Relaxed structures: RuAl(110) on HfO2(−111) (baddeleyite structure)

The metal film is strained to fit the substrate, and the learned potential PET-MAD placed it. DFT then relaxed the substrate's upper half and the film's two nearest planes, with the rest of the film rigid.

The substrate's slab alone (24 Hf and 48 O atoms), relaxed in r2SCAN+rVV10:
72
Lattice="3.222 6.5133 0 -10.1822 6.5133 0 0 0 27.6705" pbc="T T F"
O -8.479 8.103 5.5
O -1.777 8.103 5.5
O -2.051 2.442 5.941
O -5.531 8.955 5.941
O -3.516 5.781 6.031
O -6.996 12.294 6.031
Hf -0.054 1.502 6.378
O 0.093 3.618 6.38
Hf -3.534 8.015 6.378
O -3.387 10.131 6.38
Hf -1.897 4.388 6.647
Hf -5.377 10.902 6.647
O -7.236 5.974 6.684
O -0.534 5.974 6.684
Hf -5.298 5.097 6.925
Hf 1.404 5.097 6.925
Hf -7.126 8.026 6.936
Hf -0.423 8.026 6.936
O -3.848 3.661 7.434
O -7.328 10.174 7.434
O -5.13 7.061 7.64
O 1.572 7.061 7.64
O -9.065 7.959 7.983
O -2.363 7.959 7.983
O -1.662 4.091 8.615
O -5.142 10.605 8.615
O -5.583 4.788 8.985
O 1.119 4.788 8.985
O -6.85 8.24 9.221
O -0.148 8.24 9.221
Hf -3.614 3.913 9.527
Hf -7.094 10.426 9.527
O -3.41 5.942 9.63
O -6.89 12.456 9.63
Hf -5.354 6.828 9.787
Hf 1.348 6.828 9.787
Hf -8.824 7.497 9.957
Hf -2.122 7.497 9.957
O -0.588 1.893 10.106
O -4.068 8.407 10.106
Hf -0.399 3.931 10.23
Hf -3.879 10.444 10.23
O -7.306 6.084 10.524
O -0.604 6.084 10.524
O -8.597 9.545 10.762
O -1.895 9.545 10.762
O -2.34 3.739 11.138
O -5.82 10.252 11.138
O -5.107 6.378 11.766
O 1.595 6.378 11.766
O -9.039 7.266 12.1
O -2.337 7.266 12.1
O -0.149 4.163 12.325
O -3.629 10.677 12.325
Hf 1.307 2.723 12.814
Hf -7.043 6.307 12.821
Hf -0.341 6.307 12.821
Hf -2.173 9.236 12.814
Hf -2.098 3.433 13.105
O -6.939 8.36 13.067
O -0.237 8.36 13.067
Hf -5.578 9.947 13.105
O -4.087 4.203 13.366
Hf -3.934 6.32 13.368
Hf 2.768 6.32 13.368
O -7.567 10.716 13.366
O -0.474 2.035 13.71
O -3.954 8.548 13.71
O -1.943 5.381 13.814
O -5.423 11.894 13.814
O -5.691 6.234 14.253
O 1.012 6.234 14.253

The strained film alone (28 Al and 28 Ru atoms), relaxed in r2SCAN+rVV10:
56
Lattice="3.222 6.5133 0 -10.1822 6.5133 0 0 0 27.6705" pbc="T T F"
Al 0.536 1.257 16.316
Al -4.288 3.118 16.316
Al 0.002 4.049 16.316
Al -4.822 5.91 16.316
Al -0.532 6.84 16.316
Al -5.356 8.701 16.316
Al -5.89 11.492 16.316
Ru -1.876 2.188 16.36
Ru -2.41 4.979 16.36
Ru 1.88 5.91 16.36
Ru -7.234 6.84 16.36
Ru -2.944 7.771 16.36
Ru -7.768 9.632 16.36
Ru -3.478 10.562 16.36
Ru 0.268 2.653 18.448
Ru -4.556 4.514 18.448
Ru -0.266 5.444 18.448
Ru -9.38 6.375 18.448
Ru -5.09 7.305 18.448
Ru -0.8 8.236 18.448
Ru -5.624 10.096 18.448
Al -2.144 3.583 18.463
Al 2.146 4.514 18.463
Al -6.968 5.444 18.463
Al -2.678 6.375 18.463
Al 1.612 7.305 18.463
Al -7.502 8.236 18.463
Al -3.212 9.166 18.463
Al 0.535 1.257 20.555
Ru -1.877 2.187 20.555
Al -4.289 3.118 20.555
Al 0.001 4.048 20.555
Ru -2.411 4.979 20.555
Al -4.823 5.909 20.555
Ru 1.879 5.909 20.555
Ru -7.235 6.84 20.555
Al -0.533 6.84 20.555
Ru -2.945 7.77 20.555
Al -5.357 8.701 20.555
Ru -7.769 9.631 20.555
Ru -3.479 10.562 20.555
Al -5.891 11.492 20.555
Ru 0.268 2.653 22.661
Al -2.144 3.583 22.66
Ru -4.556 4.514 22.661
Al 2.146 4.514 22.66
Al -6.968 5.444 22.66
Ru -0.266 5.444 22.661
Ru -9.38 6.375 22.661
Al -2.678 6.375 22.66
Ru -5.09 7.305 22.661
Al 1.612 7.305 22.66
Al -7.502 8.236 22.66
Ru -0.8 8.235 22.661
Al -3.212 9.166 22.66
Ru -5.624 10.096 22.661
